Relaxed structures from a DFT study of Cu at the Σ3 (111)[1-10] symmetric tilt grain boundary in fcc Al

They can include metastable forms and reference structures, such as a clean host or a free molecule. Learned potentials proposed many of the starting structures, and made any amorphous part.

A periodic cell (143 Al and 1 Cu atoms), relaxed in r2SCAN with the first 12 atoms held:
144
Lattice="8.4739 4.8924 0 -8.4739 4.8924 0 0 0 27.7267" pbc="T T T"
Al -2.119 1.224 0
Al 0.706 1.223 0
Al -6.356 3.67 0
Al -3.531 3.669 0
Al -0.706 3.669 0
Al 2.118 3.669 0
Al 4.943 3.669 0
Al -4.943 6.116 0
Al -2.118 6.116 0
Al 0.706 6.116 0
Al 3.531 6.116 0
Al -0.706 8.562 0
Al -0.704 0.408 2.327
Al -4.941 2.856 2.327
Al -2.117 2.855 2.327
Al 0.709 2.855 2.327
Al 3.533 2.854 2.328
Al -6.352 5.302 2.328
Al -3.529 5.302 2.328
Al -0.705 5.301 2.328
Al 2.12 5.301 2.327
Al 4.944 5.301 2.328
Al -2.117 7.747 2.328
Al 0.708 7.748 2.327
Al -3.524 2.043 4.631
Al -0.698 2.043 4.631
Al 2.127 2.043 4.631
Al -7.76 4.489 4.631
Al -4.935 4.49 4.631
Al -2.111 4.489 4.632
Al 0.714 4.488 4.631
Al 3.538 4.488 4.632
Al 6.363 4.488 4.632
Al -3.523 6.935 4.632
Al -0.699 6.936 4.632
Al 2.127 6.935 4.631
Al -2.111 1.227 6.943
Al 0.714 1.226 6.945
Al -6.349 3.674 6.945
Al -3.524 3.675 6.945
Al -0.698 3.673 6.946
Al 2.127 3.672 6.945
Al 4.95 3.672 6.945
Al -4.936 6.12 6.946
Al -2.113 6.12 6.945
Al 0.713 6.12 6.943
Al 3.538 6.12 6.946
Al -0.7 8.565 6.945
Al -0.699 0.412 9.255
Al -4.936 2.861 9.259
Al -2.111 2.857 9.255
Al 0.717 2.856 9.259
Al 3.539 2.853 9.266
Al -6.345 5.306 9.265
Al -3.527 5.307 9.266
Al -0.698 5.306 9.255
Al 2.125 5.304 9.255
Al 4.952 5.303 9.255
Al -2.114 7.748 9.259
Al 0.714 7.75 9.255
Al -0.682 2.04 11.56
Al 2.152 2.032 11.588
Al -3.519 2.056 11.559
Al -7.761 4.488 11.551
Al -4.931 4.516 11.588
Al -2.099 4.488 11.552
Al 0.727 4.486 11.56
Al 3.543 4.499 11.551
Al 6.359 4.485 11.559
Al -3.539 6.926 11.589
Al -0.704 6.934 11.559
Al 2.132 6.95 11.56
Al -2.104 1.232 13.87
Al 0.758 1.227 13.87
Al 2.158 3.647 13.87
Al 4.936 3.647 13.87
Al -6.326 3.712 13.87
Al -3.53 3.714 13.87
Al -0.689 3.677 13.871
Cu -4.931 6.122 13.865
Al -2.141 6.12 13.87
Al 0.722 6.123 13.87
Al 3.546 6.126 13.87
Al -0.694 8.569 13.87
Al 2.153 2.033 16.149
Al -4.93 4.516 16.149
Al -3.539 6.926 16.148
Al -0.683 2.04 16.177
Al -3.519 2.056 16.178
Al -7.761 4.488 16.185
Al -2.099 4.488 16.186
Al 0.728 4.486 16.178
Al 3.544 4.499 16.186
Al 6.36 4.485 16.178
Al -0.703 6.934 16.178
Al 2.132 6.95 16.177
Al -0.696 0.414 18.481
Al -4.933 2.864 18.477
Al -2.108 2.859 18.481
Al 0.72 2.857 18.477
Al 3.543 2.856 18.47
Al -6.342 5.307 18.471
Al -3.523 5.309 18.47
Al -0.696 5.307 18.481
Al 2.129 5.306 18.481
Al 4.954 5.305 18.481
Al -2.112 7.75 18.477
Al 0.717 7.752 18.481
Al -2.111 1.227 20.791
Al 0.715 1.226 20.789
Al -6.348 3.675 20.789
Al -3.523 3.675 20.788
Al -0.698 3.673 20.787
Al 2.127 3.672 20.788
Al 4.95 3.672 20.788
Al -4.937 6.119 20.787
Al -2.112 6.119 20.788
Al 0.713 6.119 20.791
Al 3.538 6.12 20.787
Al -0.701 8.565 20.788
Al -3.527 2.042 23.099
Al -0.701 2.042 23.1
Al 2.124 2.042 23.1
Al -7.763 4.487 23.099
Al -4.938 4.488 23.1
Al -2.115 4.487 23.098
Al 0.711 4.486 23.099
Al 3.535 4.487 23.098
Al 6.36 4.486 23.099
Al -3.526 6.934 23.1
Al -0.702 6.934 23.099
Al 2.124 6.934 23.1
Al -0.705 0.408 25.403
Al -4.942 2.855 25.403
Al -2.117 2.854 25.403
Al 0.708 2.854 25.403
Al 3.532 2.854 25.402
Al -6.354 5.301 25.402
Al -3.53 5.301 25.402
Al -0.705 5.301 25.403
Al 2.12 5.301 25.403
Al 4.945 5.301 25.403
Al -2.118 7.747 25.402
Al 0.707 7.748 25.403

A periodic cell (143 Al and 1 Cu atoms), relaxed in r2SCAN with the first 12 atoms held:
144
Lattice="8.4739 4.8924 0 -8.4739 4.8924 0 0 0 27.7267" pbc="T T T"
Al -2.119 1.224 0
Al 0.706 1.223 0
Al -6.356 3.67 0
Al -3.531 3.669 0
Al -0.706 3.669 0
Al 2.118 3.669 0
Al 4.943 3.669 0
Al -4.943 6.116 0
Al -2.118 6.116 0
Al 0.706 6.116 0
Al 3.531 6.116 0
Al -0.706 8.562 0
Al -0.703 0.408 2.327
Al -4.94 2.856 2.327
Al -2.116 2.856 2.326
Al 0.709 2.856 2.327
Al 3.535 2.856 2.325
Al -6.353 5.302 2.327
Al -3.527 5.303 2.325
Al -0.703 5.302 2.326
Al 2.121 5.301 2.326
Al 4.946 5.302 2.326
Al -2.115 7.749 2.326
Al 0.708 7.749 2.327
Al -3.522 2.044 4.63
Al -0.698 2.044 4.628
Al 2.128 2.043 4.63
Al -7.76 4.49 4.63
Al -4.934 4.491 4.63
Al -2.111 4.491 4.629
Al 0.715 4.49 4.63
Al 3.54 4.489 4.629
Al 6.364 4.489 4.63
Al -3.522 6.936 4.632
Al -0.698 6.937 4.63
Al 2.127 6.936 4.628
Al -2.11 1.227 6.94
Al 0.714 1.228 6.94
Al -6.347 3.674 6.94
Al -3.523 3.677 6.945
Al -0.698 3.673 6.941
Al 2.129 3.672 6.945
Al 4.951 3.671 6.949
Al -4.933 6.121 6.949
Al -2.113 6.122 6.949
Al 0.714 6.121 6.94
Al 3.538 6.121 6.941
Al -0.701 8.565 6.944
Al -6.355 5.3 9.245
Al -0.691 5.3 9.245
Al 4.95 5.313 9.246
Al 3.556 2.847 9.274
Al -4.935 2.869 9.253
Al -2.112 2.868 9.253
Al 0.723 2.854 9.253
Al -3.524 5.326 9.274
Al 2.134 5.299 9.253
Al 7.767 5.3 9.253
Al -2.128 7.741 9.274
Al 0.705 7.746 9.253
Al -3.519 2.047 11.545
Al -0.694 2.047 11.545
Al 2.173 2.045 11.545
Al -7.757 4.491 11.545
Al -4.91 4.529 11.545
Al -2.127 4.529 11.544
Al 0.72 4.491 11.545
Al 3.566 4.455 11.544
Al 6.346 4.457 11.544
Cu -3.517 6.939 11.486
Al -0.735 6.937 11.544
Al 2.132 6.938 11.545
Al 4.959 3.654 13.831
Al -4.909 6.136 13.83
Al -2.124 6.137 13.831
Al -2.103 1.223 13.859
Al 0.728 1.235 13.859
Al -6.334 3.682 13.859
Al -3.516 3.674 13.866
Al -0.698 3.682 13.858
Al 2.13 3.68 13.866
Al 0.714 6.129 13.859
Al 3.545 6.117 13.858
Al -0.689 8.572 13.867
Al -3.517 2.045 16.181
Al -0.692 2.046 16.18
Al 2.135 2.044 16.18
Al -7.752 4.494 16.181
Al -4.93 4.497 16.18
Al -2.105 4.498 16.18
Al 0.719 4.494 16.18
Al 3.549 4.491 16.179
Al 6.367 4.49 16.179
Al -3.516 6.939 16.169
Al -0.696 6.938 16.18
Al 2.132 6.94 16.18
Al -0.696 0.413 18.48
Al -4.932 2.862 18.48
Al -2.108 2.862 18.48
Al 0.719 2.86 18.48
Al 3.543 2.86 18.484
Al -6.344 5.307 18.485
Al -3.52 5.308 18.484
Al -0.695 5.308 18.483
Al 2.131 5.305 18.48
Al 4.955 5.306 18.483
Al -2.109 7.752 18.484
Al 0.716 7.753 18.48
Al -2.11 1.228 20.79
Al 0.715 1.228 20.791
Al -6.347 3.675 20.791
Al -3.523 3.675 20.791
Al -0.698 3.675 20.792
Al 2.127 3.674 20.791
Al 4.951 3.674 20.793
Al -4.935 6.12 20.792
Al -2.111 6.12 20.793
Al 0.714 6.121 20.79
Al 3.539 6.12 20.792
Al -0.698 8.567 20.791
Al -3.527 2.042 23.101
Al -0.701 2.042 23.102
Al 2.123 2.042 23.1
Al -7.763 4.488 23.101
Al -4.938 4.487 23.1
Al -2.114 4.488 23.1
Al 0.711 4.487 23.101
Al 3.535 4.488 23.1
Al 6.361 4.487 23.1
Al -3.526 6.934 23.1
Al -0.701 6.934 23.1
Al 2.123 6.934 23.102
Al -0.704 0.409 25.403
Al -4.942 2.855 25.403
Al -2.117 2.854 25.404
Al 0.708 2.855 25.403
Al 3.533 2.854 25.403
Al -6.353 5.302 25.403
Al -3.529 5.302 25.404
Al -0.704 5.301 25.404
Al 2.12 5.301 25.404
Al 4.945 5.302 25.404
Al -2.117 7.747 25.403
Al 0.708 7.748 25.403

A periodic cell (144 Al and 1 Cu atoms), relaxed in r2SCAN with the first 12 atoms held:
145
Lattice="8.4739 4.8924 0 -8.4739 4.8924 0 0 0 27.7267" pbc="T T T"
Al -2.119 1.224 0
Al 0.706 1.223 0
Al -6.356 3.67 0
Al -3.531 3.669 0
Al -0.706 3.669 0
Al 2.118 3.669 0
Al 4.943 3.669 0
Al -4.943 6.116 0
Al -2.118 6.116 0
Al 0.706 6.116 0
Al 3.531 6.116 0
Al -0.706 8.562 0
Al -0.709 0.415 2.309
Al -4.946 2.861 2.309
Al -2.12 2.861 2.31
Al 0.703 2.861 2.308
Al 3.528 2.86 2.31
Al -6.358 5.308 2.308
Al -3.533 5.307 2.308
Al -0.708 5.308 2.306
Al 2.115 5.308 2.308
Al 4.941 5.307 2.309
Al -2.12 7.752 2.307
Al 0.704 7.753 2.309
Al -3.53 2.051 4.597
Al -0.706 2.052 4.598
Al 2.118 2.053 4.596
Al -7.768 4.499 4.596
Al -4.942 4.499 4.595
Al -2.117 4.5 4.596
Al 0.704 4.5 4.593
Al 3.529 4.499 4.595
Al 6.356 4.498 4.595
Al -3.53 6.944 4.596
Al -0.706 6.943 4.595
Al 2.118 6.945 4.596
Al -2.122 1.237 6.893
Al 0.703 1.24 6.894
Al -6.356 3.688 6.892
Al -3.533 3.685 6.888
Al -0.711 3.686 6.894
Al 2.108 3.691 6.885
Al 4.939 3.689 6.888
Al -4.949 6.133 6.889
Al -2.123 6.132 6.896
Al 0.703 6.135 6.894
Al 3.527 6.133 6.894
Al -0.707 8.578 6.888
Al -0.71 0.421 9.192
Al -4.945 2.874 9.193
Al -2.128 2.864 9.186
Al 0.694 2.874 9.192
Al 3.502 2.888 9.164
Al -6.362 5.318 9.195
Al -3.545 5.315 9.182
Al -0.712 5.319 9.188
Al 2.109 5.325 9.192
Al 4.936 5.322 9.195
Al -2.125 7.773 9.18
Al 0.708 7.772 9.184
Al -2.132 4.486 11.449
Al -3.595 6.989 11.393
Al -0.691 6.976 11.446
Al -0.712 2.04 11.471
Al -3.535 2.061 11.506
Al 2.108 2.058 11.492
Al -7.766 4.51 11.502
Al -4.948 4.508 11.505
Al 0.711 4.506 11.49
Al 3.526 4.521 11.49
Al 6.349 4.512 11.502
Al 2.131 6.967 11.474
Al -2.263 6.241 13.531
Al -2.109 1.249 13.84
Al 0.72 1.243 13.842
Al -0.676 3.603 13.751
Al -6.349 3.682 13.839
Al 2.157 3.673 13.82
Al 4.942 3.715 13.836
Al -4.956 6.131 13.835
Al 3.533 6.135 13.84
Al 0.779 6.163 13.765
Al -0.695 8.596 13.843
Al -3.518 3.691 13.853
Cu -0.96 5.438 15.24
Al -3.345 6.838 16.133
Al -0.675 2.023 16.211
Al 2.21 2.044 16.187
Al 3.589 4.429 16.187
Al -4.969 4.484 16.186
Al 6.363 4.533 16.185
Al -7.686 4.599 16.179
Al 4.899 6.826 16.177
Al 2.166 6.938 16.212
Al 0.878 4.406 16.274
Al -0.563 7.304 16.447
Al -2.369 4.195 16.479
Al 0.734 2.842 18.529
Al 3.562 2.849 18.493
Al -4.893 2.853 18.518
Al -6.324 5.311 18.526
Al -0.693 5.303 18.504
Al 2.154 5.303 18.531
Al 4.96 5.284 18.525
Al 7.805 5.276 18.516
Al -2.077 2.769 18.628
Al -3.543 5.319 18.58
Al -2.122 7.763 18.567
Al 0.803 7.765 18.616
Al 0.729 1.219 20.833
Al -3.509 3.662 20.847
Al -0.673 3.669 20.838
Al 2.146 3.664 20.82
Al 4.956 3.665 20.843
Al -4.927 6.123 20.847
Al -2.09 6.108 20.838
Al 0.731 6.102 20.837
Al 3.555 6.112 20.835
Al -0.68 8.559 20.843
Al -6.312 3.676 20.86
Al 6.38 6.087 20.864
Al -3.515 2.032 23.136
Al -0.69 2.034 23.133
Al 2.132 2.037 23.133
Al -7.751 4.482 23.136
Al -4.923 4.485 23.141
Al -2.102 4.479 23.129
Al 0.725 4.48 23.13
Al 3.544 4.482 23.133
Al 6.371 4.474 23.141
Al -3.516 6.927 23.134
Al -0.689 6.925 23.13
Al 2.136 6.927 23.132
Al -0.698 0.404 25.422
Al -4.935 2.851 25.421
Al -2.11 2.851 25.419
Al 0.714 2.851 25.421
Al 3.539 2.851 25.42
Al -6.347 5.297 25.421
Al -3.52 5.297 25.421
Al -0.698 5.295 25.419
Al 2.126 5.297 25.421
Al 4.95 5.296 25.421
Al -2.11 7.74 25.422
Al 0.714 7.742 25.42

A periodic cell (144 Al and 1 Cu atoms), relaxed in r2SCAN with the first 12 atoms held:
145
Lattice="8.4739 4.8924 0 -8.4739 4.8924 0 0 0 27.7267" pbc="T T T"
Al -2.119 1.224 0
Al 0.706 1.223 0
Al -6.356 3.67 0
Al -3.531 3.669 0
Al -0.706 3.669 0
Al 2.118 3.669 0
Al 4.943 3.669 0
Al -4.943 6.116 0
Al -2.118 6.116 0
Al 0.706 6.116 0
Al 3.531 6.116 0
Al -0.706 8.562 0
Al -0.699 0.416 2.313
Al -4.939 2.86 2.305
Al -2.113 2.862 2.31
Al 0.713 2.863 2.312
Al 3.541 2.861 2.308
Al -6.348 5.308 2.311
Al -3.521 5.306 2.306
Al -0.698 5.305 2.314
Al 2.125 5.3 2.311
Al 4.95 5.306 2.31
Al 0.716 7.749 2.308
Al -2.102 7.756 2.304
Al -3.528 2.056 4.59
Al -0.692 2.058 4.596
Al 2.136 2.06 4.587
Al -7.754 4.491 4.591
Al -4.925 4.495 4.588
Al -2.102 4.498 4.608
Al 0.723 4.498 4.62
Al 3.55 4.493 4.608
Al 6.375 4.498 4.603
Al -0.681 6.935 4.603
Al 2.131 6.923 4.59
Al -3.487 6.957 4.572
Al -4.858 6.182 6.801
Al 2.129 8.516 6.849
Al 0.722 1.231 6.856
Al -2.137 1.266 6.858
Al -3.523 3.693 6.917
Al -0.694 3.675 6.92
Al 2.141 3.676 6.923
Al 4.975 3.697 6.92
Al -2.084 6.13 6.92
Al 3.54 6.116 6.921
Al -0.684 8.551 6.899
Al 0.723 6.124 6.952
Al -6.043 5.245 8.906
Al 7.551 5.29 9.066
Al -2.137 2.89 9.233
Al 0.719 2.902 9.213
Al 3.575 2.884 9.235
Al -2.105 7.741 9.247
Al 3.554 7.716 9.244
Al -3.44 5.315 9.256
Al -0.668 5.314 9.252
Al 2.105 5.312 9.255
Al 4.899 5.309 9.259
Al 0.727 7.883 9.329
Cu 0.866 0.833 10.473
Al -5.071 4.526 11.527
Al -3.534 2.058 11.571
Al -2.165 4.469 11.573
Al 0.692 4.515 11.597
Al 3.569 4.522 11.569
Al 6.349 4.467 11.588
Al -0.773 6.832 11.563
Al -3.53 6.921 11.576
Al 2.158 6.863 11.575
Al -0.784 2.096 11.654
Al 2.245 2.218 11.74
Al 0.631 8.981 12.007
Al -3.525 3.664 13.902
Al -0.704 3.67 13.939
Al 4.914 3.663 13.924
Al -4.937 6.101 13.95
Al -2.141 6.095 13.928
Al 0.695 6.131 13.927
Al 3.543 6.11 13.928
Al 6.35 6.106 13.938
Al 0.708 1.208 13.982
Al -6.278 3.64 14.038
Al 2.107 3.703 13.98
Al -0.815 8.524 14.079
Al -3.536 2.046 16.253
Al -0.713 2.042 16.256
Al 2.124 2.042 16.263
Al -4.924 4.492 16.279
Al -2.122 4.482 16.253
Al 0.698 4.487 16.262
Al 3.53 4.489 16.265
Al 6.326 4.501 16.293
Al -3.527 6.937 16.257
Al -0.71 6.91 16.287
Al 2.115 6.915 16.274
Al 0.704 9.372 16.288
Al -2.125 2.854 18.55
Al 0.703 2.852 18.545
Al -0.711 0.411 18.553
Al 3.53 2.854 18.552
Al -6.357 5.301 18.552
Al -3.53 5.303 18.556
Al -0.712 5.294 18.561
Al 2.114 5.296 18.558
Al 4.933 5.306 18.562
Al -2.124 7.746 18.56
Al 0.703 7.743 18.557
Al 3.527 7.746 18.555
Al -2.12 1.225 20.848
Al 0.704 1.224 20.845
Al -6.359 3.672 20.845
Al -3.533 3.669 20.846
Al -0.708 3.665 20.846
Al 2.115 3.666 20.846
Al 4.94 3.669 20.848
Al -4.946 6.116 20.847
Al -2.12 6.115 20.85
Al 0.703 6.115 20.848
Al 3.527 6.116 20.849
Al -0.707 8.563 20.847
Al -0.708 2.037 23.139
Al 2.116 2.037 23.14
Al -4.945 4.483 23.137
Al -2.12 4.483 23.137
Al 0.704 4.484 23.137
Al 3.527 4.483 23.138
Al 6.353 4.483 23.138
Al -3.534 6.929 23.138
Al -0.708 6.931 23.138
Al 2.116 6.93 23.138
Al 4.942 6.93 23.137
Al 0.704 9.376 23.139
Al -2.121 2.852 25.423
Al 0.703 2.852 25.422
Al 3.528 2.852 25.422
Al -6.358 5.298 25.421
Al -3.534 5.298 25.422
Al -0.71 5.298 25.421
Al 2.115 5.299 25.422
Al 4.94 5.298 25.421
Al 7.765 5.298 25.422
Al -2.121 7.744 25.422
Al 0.704 7.744 25.423
Al 3.528 7.744 25.422

A periodic cell (144 Al atoms), relaxed in r2SCAN with the first 12 atoms held:
144
Lattice="8.4739 4.8924 0 -8.4739 4.8924 0 0 0 27.7267" pbc="T T T"
Al -2.119 1.224 0
Al 0.706 1.223 0
Al -6.356 3.67 0
Al -3.531 3.669 0
Al -0.706 3.669 0
Al 2.118 3.669 0
Al 4.943 3.669 0
Al -4.943 6.116 0
Al -2.118 6.116 0
Al 0.706 6.116 0
Al 3.531 6.116 0
Al -0.706 8.562 0
Al -0.704 0.409 2.325
Al -4.941 2.856 2.325
Al -2.116 2.856 2.325
Al 0.709 2.856 2.325
Al 3.533 2.856 2.325
Al -6.353 5.302 2.325
Al -3.528 5.302 2.324
Al -0.703 5.302 2.325
Al 2.121 5.302 2.324
Al 4.946 5.302 2.325
Al -2.116 7.748 2.325
Al 0.709 7.748 2.325
Al -3.522 2.044 4.626
Al -0.697 2.044 4.626
Al 2.127 2.044 4.626
Al -7.759 4.49 4.626
Al -4.934 4.49 4.626
Al -2.11 4.49 4.626
Al 0.715 4.49 4.626
Al 3.54 4.49 4.626
Al 6.364 4.49 4.626
Al -3.522 6.936 4.626
Al -0.697 6.936 4.626
Al 2.127 6.936 4.626
Al -2.11 1.228 6.936
Al 0.715 1.228 6.936
Al -6.347 3.675 6.936
Al -3.522 3.675 6.936
Al -0.697 3.675 6.936
Al 2.127 3.675 6.936
Al 4.952 3.675 6.936
Al -4.934 6.121 6.936
Al -2.11 6.121 6.936
Al 0.715 6.121 6.936
Al 3.54 6.121 6.936
Al -0.697 8.567 6.936
Al -0.697 0.413 9.245
Al -4.934 2.859 9.246
Al -2.11 2.859 9.245
Al 0.715 2.859 9.246
Al 3.54 2.859 9.246
Al -6.347 5.305 9.246
Al -3.522 5.305 9.246
Al -0.697 5.306 9.245
Al 2.127 5.306 9.245
Al 4.952 5.306 9.245
Al -2.11 7.752 9.246
Al 0.715 7.752 9.245
Al -3.516 2.047 11.547
Al -0.691 2.047 11.547
Al 2.134 2.047 11.547
Al -7.753 4.494 11.547
Al -4.928 4.494 11.547
Al -2.103 4.494 11.547
Al 0.721 4.494 11.547
Al 3.546 4.494 11.547
Al 6.37 4.494 11.547
Al -3.516 6.94 11.547
Al -0.691 6.94 11.547
Al 2.134 6.94 11.547
Al -2.101 1.234 13.872
Al 0.724 1.234 13.872
Al -6.338 3.68 13.872
Al -3.513 3.68 13.872
Al -0.688 3.68 13.872
Al 2.137 3.68 13.872
Al 4.961 3.68 13.872
Al -4.925 6.126 13.872
Al -2.1 6.126 13.872
Al 0.724 6.126 13.872
Al 3.549 6.126 13.872
Al -0.688 8.572 13.872
Al -3.515 2.048 16.193
Al -0.69 2.048 16.193
Al 2.135 2.048 16.193
Al -7.752 4.494 16.193
Al -4.927 4.494 16.193
Al -2.102 4.494 16.193
Al 0.722 4.494 16.193
Al 3.547 4.494 16.193
Al 6.372 4.494 16.193
Al -3.515 6.941 16.193
Al -0.69 6.941 16.193
Al 2.135 6.941 16.193
Al -0.694 0.415 18.493
Al -4.931 2.861 18.493
Al -2.106 2.861 18.493
Al 0.718 2.861 18.493
Al 3.543 2.861 18.493
Al -6.343 5.307 18.493
Al -3.519 5.307 18.493
Al -0.694 5.308 18.493
Al 2.131 5.308 18.493
Al 4.955 5.308 18.493
Al -2.106 7.754 18.493
Al 0.718 7.754 18.493
Al -2.11 1.228 20.8
Al 0.715 1.228 20.799
Al -6.347 3.675 20.799
Al -3.522 3.675 20.799
Al -0.697 3.675 20.8
Al 2.127 3.675 20.799
Al 4.952 3.675 20.799
Al -4.934 6.121 20.799
Al -2.11 6.121 20.799
Al 0.715 6.121 20.8
Al 3.54 6.121 20.8
Al -0.697 8.567 20.8
Al -3.525 2.042 23.106
Al -0.701 2.042 23.106
Al 2.124 2.042 23.106
Al -7.762 4.488 23.106
Al -4.938 4.488 23.106
Al -2.113 4.488 23.106
Al 0.712 4.488 23.106
Al 3.536 4.488 23.106
Al 6.361 4.488 23.106
Al -3.525 6.934 23.106
Al -0.701 6.934 23.106
Al 2.124 6.934 23.106
Al -0.705 0.409 25.406
Al -4.942 2.855 25.406
Al -2.117 2.855 25.406
Al 0.708 2.855 25.406
Al 3.532 2.855 25.406
Al -6.354 5.301 25.406
Al -3.529 5.301 25.406
Al -0.704 5.301 25.406
Al 2.12 5.301 25.406
Al 4.945 5.301 25.406
Al -2.117 7.748 25.406
Al 0.708 7.747 25.406

A slab (143 Al and 1 Cu atoms), relaxed in r2SCAN with the first 12 atoms held:
144
Lattice="8.4739 4.8924 0 -8.4739 4.8924 0 0 0 38.86" pbc="T T F"
Al -2.118 1.223 20.611
Al 0.707 1.223 20.611
Al -6.355 3.669 20.611
Al -3.53 3.669 20.611
Al -0.706 3.669 20.611
Al 2.119 3.669 20.611
Al 4.944 3.669 20.611
Al -4.943 6.115 20.611
Al -2.118 6.115 20.611
Al 0.707 6.115 20.611
Al 3.531 6.115 20.611
Al -0.706 8.561 20.611
Al -2.114 1.225 6.686
Al 0.71 1.225 6.686
Al -6.352 3.671 6.688
Al -3.527 3.67 6.691
Al -0.702 3.671 6.688
Al 2.123 3.671 6.686
Al 4.947 3.672 6.688
Al -4.939 6.118 6.691
Al -2.114 6.118 6.691
Al 0.71 6.118 6.687
Al 3.535 6.117 6.687
Al -0.702 8.563 6.687
Al -3.527 2.039 9.025
Al -0.702 2.04 9.024
Al 2.122 2.041 9.025
Al -7.764 4.486 9.024
Al -4.94 4.486 9.026
Al -2.113 4.486 9.026
Al 0.711 4.487 9.024
Al 3.535 4.487 9.024
Al 6.36 4.487 9.024
Al -3.526 6.934 9.027
Al -0.701 6.933 9.025
Al 2.122 6.932 9.024
Al -0.706 0.407 11.338
Al -2.118 2.853 11.338
Al 0.706 2.853 11.338
Al 3.531 2.854 11.338
Al -6.356 5.299 11.338
Al -3.531 5.3 11.337
Al -0.705 5.3 11.338
Al 2.119 5.3 11.338
Al 4.943 5.299 11.338
Al -2.118 7.746 11.338
Al 0.707 7.746 11.338
Al 3.53 7.745 11.338
Al -2.116 1.224 13.662
Al 0.708 1.224 13.663
Al -6.354 3.67 13.662
Al -3.529 3.67 13.662
Al -0.704 3.67 13.662
Al 2.121 3.67 13.662
Al 4.945 3.67 13.662
Al -4.941 6.116 13.662
Al -2.116 6.116 13.662
Al 0.709 6.116 13.663
Al 3.533 6.116 13.663
Al -0.704 8.563 13.663
Al -3.525 2.041 15.981
Al -0.7 2.041 15.981
Al 2.124 2.041 15.981
Al -7.762 4.487 15.981
Al -4.938 4.487 15.982
Al -2.113 4.487 15.982
Al 0.712 4.488 15.98
Al 3.537 4.487 15.981
Al 6.362 4.487 15.98
Al -3.525 6.934 15.982
Al -0.7 6.934 15.981
Al 2.124 6.934 15.981
Al -2.12 2.852 18.287
Al 0.705 2.852 18.286
Al 3.529 2.853 18.287
Al -6.358 5.298 18.287
Al -3.533 5.298 18.287
Al -0.707 5.299 18.286
Al 2.117 5.299 18.286
Al 4.942 5.299 18.286
Al 7.767 5.298 18.286
Al -2.119 7.745 18.286
Al 0.704 7.744 18.286
Al 3.528 7.744 18.287
Al -0.703 0.408 22.937
Al -4.94 2.856 22.94
Al -2.116 2.856 22.941
Al 0.71 2.855 22.939
Al 3.534 2.854 22.94
Al -6.351 5.301 22.94
Al -3.527 5.301 22.946
Al -0.703 5.302 22.941
Al 2.121 5.301 22.938
Al 4.946 5.302 22.939
Al -2.115 7.747 22.941
Al 0.708 7.747 22.939
Al -3.531 2.041 25.249
Al -0.705 2.036 25.245
Al 2.121 2.036 25.249
Al -7.769 4.485 25.245
Al 0.707 4.484 25.246
Al 3.53 4.486 25.245
Al 6.356 4.485 25.246
Al 2.119 6.929 25.245
Al -4.942 4.485 25.259
Al -2.12 4.485 25.258
Al -3.531 6.928 25.258
Al -0.709 6.929 25.251
Al -2.119 1.234 27.569
Al 0.716 1.216 27.569
Al -3.531 3.691 27.588
Al -0.696 3.661 27.561
Al 2.128 3.663 27.569
Al 4.942 3.681 27.561
Al -4.924 6.103 27.588
Al -2.136 6.104 27.586
Al 0.696 6.107 27.569
Al 3.531 6.127 27.569
Al -0.718 8.556 27.569
Al 2.106 8.554 27.561
Cu -3.531 5.3 29.794
Al 3.55 2.817 29.863
Al -4.927 2.889 29.862
Al -2.14 2.888 29.863
Al 0.705 2.851 29.868
Al -6.316 5.296 29.862
Al -0.752 5.297 29.862
Al 2.115 5.299 29.871
Al 4.94 5.3 29.868
Al 7.765 5.297 29.871
Al -2.144 7.707 29.862
Al 0.7 7.742 29.868
Al -2.154 4.497 32.15
Al -3.537 6.894 32.15
Al -0.719 2.042 32.19
Al 2.108 2.04 32.194
Al -7.762 4.483 32.191
Al -4.922 4.496 32.151
Al 0.691 4.485 32.191
Al 3.528 4.471 32.19
Al 6.349 4.471 32.191
Al -0.704 6.932 32.196
Al 2.121 6.936 32.19
Al 4.939 6.92 32.194
